Relaxed structures: I41md NbP(101) on Fd-3m Ge(111)

4 cells of NbP(101) on 6 of Ge(111), with [010] along [1-21]; the film is strained by +3.9% and +1.1% in the plane and −1.8% along its normal. The learned potential PET-MAD placed the film on the substrate, for up to three pairs of terminations. DFT then relaxed up to 6 Å on each side of the interface, with the rest of the substrate held and the rest of the film rigid, and the same atoms of each slab alone.

The interface (84 Ge, 6 H, 32 Nb and 32 P atoms), relaxed in r2SCAN+rVV10:
154
Lattice="0 6.9296 0 -12.0024 0 0 0 0 50.4" pbc="T T F"
H -9.992 1.156 7.434
H -5.991 1.156 7.434
H -1.99 1.156 7.434
H -11.992 4.621 7.434
H -7.991 4.621 7.434
H -3.99 4.621 7.434
Ge -9.993 1.157 8.975
Ge -5.992 1.157 8.975
Ge -1.992 1.157 8.975
Ge -11.994 4.622 8.975
Ge -7.993 4.622 8.975
Ge -3.992 4.622 8.975
Ge -11.994 2.312 9.755
Ge -7.994 2.312 9.755
Ge -3.993 2.312 9.755
Ge -9.994 5.776 9.755
Ge -5.993 5.776 9.755
Ge -1.992 5.776 9.755
Ge -11.995 2.311 12.199
Ge -7.994 2.311 12.199
Ge -3.993 2.311 12.199
Ge -9.994 5.775 12.199
Ge -5.994 5.775 12.199
Ge -1.993 5.775 12.199
Ge -11.995 0.001 13.022
Ge -7.995 0.001 13.022
Ge -3.994 0.001 13.022
Ge -9.995 3.465 13.022
Ge -5.994 3.465 13.022
Ge -1.994 3.465 13.022
Ge -8.002 0 15.471
Ge -4.001 0 15.471
Ge 0 0 15.471
Ge -10.002 3.465 15.471
Ge -6.001 3.465 15.471
Ge -2 3.465 15.471
Ge -10.002 1.155 16.287
Ge -6.001 1.155 16.287
Ge -2 1.155 16.287
Ge -8.002 4.62 16.287
Ge -4.001 4.62 16.287
Ge 0 4.62 16.287
Ge -10.002 1.155 18.737
Ge -6.001 1.155 18.737
Ge -2 1.155 18.737
Ge -8.002 4.62 18.737
Ge -4.001 4.62 18.737
Ge 0 4.62 18.737
Ge -8.002 2.31 19.554
Ge -4.001 2.31 19.554
Ge 0 2.31 19.554
Ge -10.002 5.775 19.554
Ge -6.001 5.775 19.554
Ge -2 5.775 19.554
Ge -8.002 2.31 22.004
Ge -4.001 2.31 22.004
Ge 0 2.31 22.004
Ge -10.002 5.775 22.004
Ge -6.001 5.775 22.004
Ge -2 5.775 22.004
Ge -8.002 0 22.821
Ge -4.001 0 22.821
Ge 0 0 22.821
Ge -10.002 3.465 22.821
Ge -6.001 3.465 22.821
Ge -2 3.465 22.821
Ge -9.954 3.398 25.285
Ge -5.997 3.472 25.26
Ge -1.971 3.466 25.261
Ge -8.052 6.903 25.288
Ge -4.07 6.916 25.253
Ge -0.024 6.903 25.274
Ge -2.059 1.136 25.99
Ge -6.067 1.167 26.057
Ge -11.924 4.577 26.066
Ge -7.997 4.59 26.137
Ge -3.975 4.6 26.061
Ge -10.056 1.087 26.192
Ge -2.161 1.114 28.397
Ge -6.061 1.198 28.496
Ge -3.918 4.488 28.508
Ge -11.789 4.609 28.537
Ge -7.916 4.576 28.615
Ge -10.042 0.98 28.733
Ge -1.879 5.735 29.141
Ge -0.165 2.246 29.243
Ge -5.866 5.773 29.259
Ge -4.021 2.223 29.546
Ge -8.119 2.233 29.624
Ge -9.832 5.664 29.851
P -1.144 5.937 31.348
P -6.974 0.704 31.505
P -1.006 2.453 31.455
P -6.858 4.17 31.509
Nb -11.264 0.714 31.776
Nb -11.279 4.208 31.808
Nb -5.162 2.416 31.902
Nb -5.203 5.958 31.852
Nb -8.373 2.449 32.498
Nb -2.436 0.732 32.646
Nb -2.416 4.183 32.631
Nb -8.412 5.891 32.551
P -10.711 2.45 33.532
P -10.751 5.92 33.546
P -4.73 4.19 33.61
P -4.73 0.717 33.651
P -7.987 0.717 34.393
P -1.956 2.454 34.438
P -7.989 4.183 34.404
P -1.96 5.917 34.441
Nb -0.117 0.722 34.886
Nb -6.146 2.45 34.914
Nb -0.118 4.18 34.888
Nb -6.147 5.91 34.909
Nb -3.337 0.72 35.733
Nb -9.364 2.444 35.697
Nb -3.343 4.183 35.727
Nb -9.361 5.913 35.685
P -5.68 0.718 36.745
P -11.681 2.45 36.745
P -5.68 4.183 36.745
P -11.681 5.915 36.745
P -8.912 0.716 37.556
P -2.911 2.448 37.556
P -8.912 4.181 37.556
P -2.911 5.913 37.556
Nb -1.076 0.719 38.035
Nb -7.077 2.451 38.035
Nb -1.076 4.184 38.035
Nb -7.077 5.916 38.035
Nb -4.28 0.716 38.86
Nb -10.281 2.449 38.86
Nb -4.28 4.181 38.86
Nb -10.281 5.913 38.86
P -6.637 0.719 39.837
P -0.636 2.451 39.837
P -6.637 4.183 39.837
P -0.636 5.916 39.837
P -9.847 0.716 40.759
P -3.845 2.449 40.759
P -9.847 4.181 40.759
P -3.845 5.913 40.759
Nb -1.952 0.72 41.217
Nb -7.953 2.452 41.217
Nb -1.952 4.185 41.217
Nb -7.953 5.917 41.217
Nb -5.314 0.714 41.837
Nb -11.315 2.447 41.837
Nb -5.314 4.179 41.837
Nb -11.315 5.912 41.837
P -7.398 0.721 43.016
P -1.397 2.453 43.016
P -7.398 4.186 43.016
P -1.397 5.918 43.016

The strained slab of I41md NbP(101) alone (32 Nb and 32 P atoms), relaxed in r2SCAN+rVV10:
64
Lattice="0 6.9296 0 -12.0024 0 0 0 0 25.6" pbc="T T F"
P -7.042 0.662 6.969
P -1.041 2.394 6.969
P -7.042 4.126 6.969
P -1.041 5.859 6.969
Nb -11.32 0.662 7.454
Nb -5.318 2.394 7.454
Nb -11.32 4.127 7.454
Nb -5.318 5.859 7.454
Nb -2.389 0.661 8.19
Nb -8.39 2.394 8.19
Nb -2.389 4.126 8.19
Nb -8.39 5.859 8.19
P -4.733 0.662 9.172
P -10.734 2.394 9.172
P -4.733 4.126 9.172
P -10.734 5.859 9.172
P -7.985 0.661 10.031
P -1.984 2.394 10.031
P -7.985 4.126 10.031
P -1.984 5.858 10.031
Nb -0.14 0.661 10.492
Nb -6.141 2.394 10.492
Nb -0.14 4.126 10.492
Nb -6.141 5.858 10.492
Nb -3.376 0.661 11.306
Nb -9.377 2.393 11.306
Nb -3.376 4.125 11.306
Nb -9.377 5.858 11.306
P -5.701 0.661 12.344
P -11.703 2.394 12.344
P -5.701 4.126 12.344
P -11.703 5.859 12.344
P -8.934 0.659 13.155
P -2.933 2.392 13.155
P -8.934 4.124 13.155
P -2.933 5.856 13.155
Nb -1.098 0.662 13.634
Nb -7.099 2.394 13.634
Nb -1.098 4.127 13.634
Nb -7.099 5.859 13.634
Nb -4.302 0.659 14.459
Nb -10.303 2.392 14.459
Nb -4.302 4.124 14.459
Nb -10.303 5.857 14.459
P -6.659 0.662 15.436
P -0.657 2.394 15.436
P -6.659 4.127 15.436
P -0.657 5.859 15.436
P -9.868 0.659 16.358
P -3.867 2.392 16.358
P -9.868 4.124 16.358
P -3.867 5.857 16.358
Nb -1.973 0.663 16.816
Nb -7.975 2.396 16.816
Nb -1.973 4.128 16.816
Nb -7.975 5.86 16.816
Nb -5.336 0.658 17.436
Nb -11.337 2.39 17.436
Nb -5.336 4.123 17.436
Nb -11.337 5.855 17.436
P -7.42 0.664 18.615
P -1.418 2.397 18.615
P -7.42 4.129 18.615
P -1.418 5.862 18.615

The interface (84 Ge, 6 H, 32 Nb and 32 P atoms), relaxed in r2SCAN+rVV10:
154
Lattice="0 6.9296 0 -12.0024 0 0 0 0 50.4" pbc="T T F"
H -9.992 1.156 7.679
H -5.991 1.156 7.679
H -1.99 1.156 7.679
H -11.992 4.621 7.679
H -7.991 4.621 7.679
H -3.99 4.621 7.679
Ge -9.993 1.157 9.22
Ge -5.992 1.157 9.22
Ge -1.992 1.157 9.22
Ge -11.994 4.622 9.22
Ge -7.993 4.622 9.22
Ge -3.992 4.622 9.22
Ge -11.994 2.312 10
Ge -7.994 2.312 10
Ge -3.993 2.312 10
Ge -9.994 5.776 10
Ge -5.993 5.776 10
Ge -1.992 5.776 10
Ge -11.995 2.311 12.445
Ge -7.994 2.311 12.445
Ge -3.993 2.311 12.445
Ge -9.994 5.775 12.445
Ge -5.994 5.775 12.445
Ge -1.993 5.775 12.445
Ge -11.995 0.001 13.267
Ge -7.995 0.001 13.267
Ge -3.994 0.001 13.267
Ge -9.995 3.465 13.267
Ge -5.994 3.465 13.267
Ge -1.994 3.465 13.267
Ge -8.002 0 15.716
Ge -4.001 0 15.716
Ge 0 0 15.716
Ge -10.002 3.465 15.716
Ge -6.001 3.465 15.716
Ge -2 3.465 15.716
Ge -10.002 1.155 16.532
Ge -6.001 1.155 16.532
Ge -2 1.155 16.532
Ge -8.002 4.62 16.532
Ge -4.001 4.62 16.532
Ge 0 4.62 16.532
Ge -10.002 1.155 18.982
Ge -6.001 1.155 18.982
Ge -2 1.155 18.982
Ge -8.002 4.62 18.982
Ge -4.001 4.62 18.982
Ge 0 4.62 18.982
Ge -8.002 2.31 19.799
Ge -4.001 2.31 19.799
Ge 0 2.31 19.799
Ge -10.002 5.775 19.799
Ge -6.001 5.775 19.799
Ge -2 5.775 19.799
Ge -8.002 2.31 22.249
Ge -4.001 2.31 22.249
Ge 0 2.31 22.249
Ge -10.002 5.775 22.249
Ge -6.001 5.775 22.249
Ge -2 5.775 22.249
Ge -8.002 0 23.066
Ge -4.001 0 23.066
Ge 0 0 23.066
Ge -10.002 3.465 23.066
Ge -6.001 3.465 23.066
Ge -2 3.465 23.066
Ge -11.998 0.037 25.546
Ge -8.027 0.017 25.526
Ge -3.967 0.051 25.517
Ge -1.967 3.393 25.496
Ge -9.949 3.462 25.537
Ge -5.968 3.488 25.491
Ge -11.995 4.609 26.214
Ge -3.929 4.639 26.182
Ge -6.024 1.173 26.273
Ge -7.936 4.639 26.351
Ge -1.981 1.124 26.516
Ge -9.997 1.173 26.455
Ge -11.907 4.623 28.616
Ge -3.816 4.634 28.573
Ge -6.026 1.236 28.704
Ge -7.804 4.645 28.818
Ge -1.953 1.078 29.104
Ge -9.962 1.198 29.053
Ge -4.025 2.381 29.441
Ge -9.9 5.676 29.487
Ge -5.711 5.866 29.461
Ge -1.881 5.579 29.742
Ge -7.922 2.415 29.798
Ge -0.073 2.509 29.902
P -4.769 6.503 31.518
P -10.717 1.246 31.58
P -4.701 2.963 31.557
P -10.601 4.916 31.564
P -1.907 4.824 32.072
P -7.914 2.993 32.171
P -7.901 6.51 32.25
P -1.907 1.307 32.288
Nb -0.072 3.06 32.665
Nb -6.11 4.775 32.742
Nb -6.109 1.251 32.799
Nb -0.12 6.557 32.785
Nb -9.247 1.313 33.524
Nb -3.247 3.05 33.523
Nb -3.252 6.52 33.499
Nb -9.234 4.781 33.557
P -11.597 1.361 34.578
P -5.575 3.04 34.576
P -11.591 4.773 34.563
P -5.578 6.482 34.587
P -2.805 1.317 35.375
P -8.806 3.042 35.384
P -2.8 4.791 35.353
P -8.801 6.511 35.39
Nb -6.963 1.31 35.871
Nb -0.973 3.062 35.869
Nb -6.963 4.77 35.868
Nb -0.967 6.519 35.865
Nb -10.182 1.317 36.68
Nb -4.181 3.049 36.68
Nb -10.182 4.781 36.68
Nb -4.181 6.514 36.68
P -0.515 1.315 37.708
P -6.516 3.047 37.708
P -0.515 4.78 37.708
P -6.516 6.512 37.708
P -3.797 1.315 38.525
P -9.798 3.047 38.525
P -3.797 4.779 38.525
P -9.798 6.512 38.525
Nb -7.944 1.316 38.97
Nb -1.943 3.049 38.97
Nb -7.944 4.781 38.97
Nb -1.943 6.513 38.97
Nb -11.128 1.314 39.87
Nb -5.127 3.047 39.87
Nb -11.128 4.779 39.87
Nb -5.127 6.511 39.87
P -1.515 1.317 40.737
P -7.516 3.049 40.737
P -1.515 4.781 40.737
P -7.516 6.514 40.737
P -4.668 1.314 41.863
P -10.669 3.046 41.863
P -4.668 4.779 41.863
P -10.669 6.511 41.863
Nb -8.754 1.317 42.042
Nb -2.753 3.049 42.042
Nb -8.754 4.782 42.042
Nb -2.753 6.514 42.042
Nb -0.276 1.315 42.749
Nb -6.277 3.047 42.749
Nb -0.276 4.779 42.749
Nb -6.277 6.512 42.749

The strained slab of I41md NbP(101) alone (32 Nb and 32 P atoms), relaxed in r2SCAN+rVV10:
64
Lattice="0 6.9296 0 -12.0024 0 0 0 0 25.6" pbc="T T F"
P -10.386 1.393 7.195
P -4.385 3.126 7.195
P -10.386 4.858 7.195
P -4.385 6.59 7.195
P -1.607 1.393 7.974
P -7.608 3.126 7.974
P -1.607 4.858 7.974
P -7.608 6.59 7.974
Nb -5.788 1.393 8.393
Nb -11.789 3.126 8.393
Nb -5.788 4.858 8.393
Nb -11.789 6.59 8.393
Nb -8.984 1.393 9.159
Nb -2.983 3.125 9.159
Nb -8.984 4.858 9.159
Nb -2.983 6.59 9.159
P -11.343 1.393 10.252
P -5.341 3.125 10.252
P -11.343 4.858 10.252
P -5.341 6.59 10.252
P -2.577 1.393 11.074
P -8.579 3.125 11.074
P -2.577 4.858 11.074
P -8.579 6.59 11.074
Nb -6.729 1.393 11.562
Nb -0.728 3.125 11.562
Nb -6.729 4.857 11.562
Nb -0.728 6.59 11.562
Nb -9.946 1.393 12.372
Nb -3.945 3.126 12.372
Nb -9.946 4.858 12.372
Nb -3.945 6.59 12.372
P -0.279 1.392 13.4
P -6.28 3.124 13.4
P -0.279 4.856 13.4
P -6.28 6.589 13.4
P -3.561 1.391 14.218
P -9.562 3.124 14.218
P -3.561 4.856 14.218
P -9.562 6.588 14.218
Nb -7.708 1.393 14.663
Nb -1.707 3.125 14.663
Nb -7.708 4.858 14.663
Nb -1.707 6.59 14.663
Nb -10.892 1.391 15.562
Nb -4.891 3.123 15.562
Nb -10.892 4.856 15.562
Nb -4.891 6.588 15.562
P -1.279 1.393 16.43
P -7.28 3.126 16.43
P -1.279 4.858 16.43
P -7.28 6.59 16.43
P -4.431 1.391 17.556
P -10.433 3.123 17.556
P -4.431 4.856 17.556
P -10.433 6.588 17.556
Nb -8.518 1.394 17.735
Nb -2.517 3.126 17.735
Nb -8.518 4.859 17.735
Nb -2.517 6.591 17.735
Nb -0.04 1.391 18.442
Nb -6.041 3.124 18.442
Nb -0.04 4.856 18.442
Nb -6.041 6.589 18.442
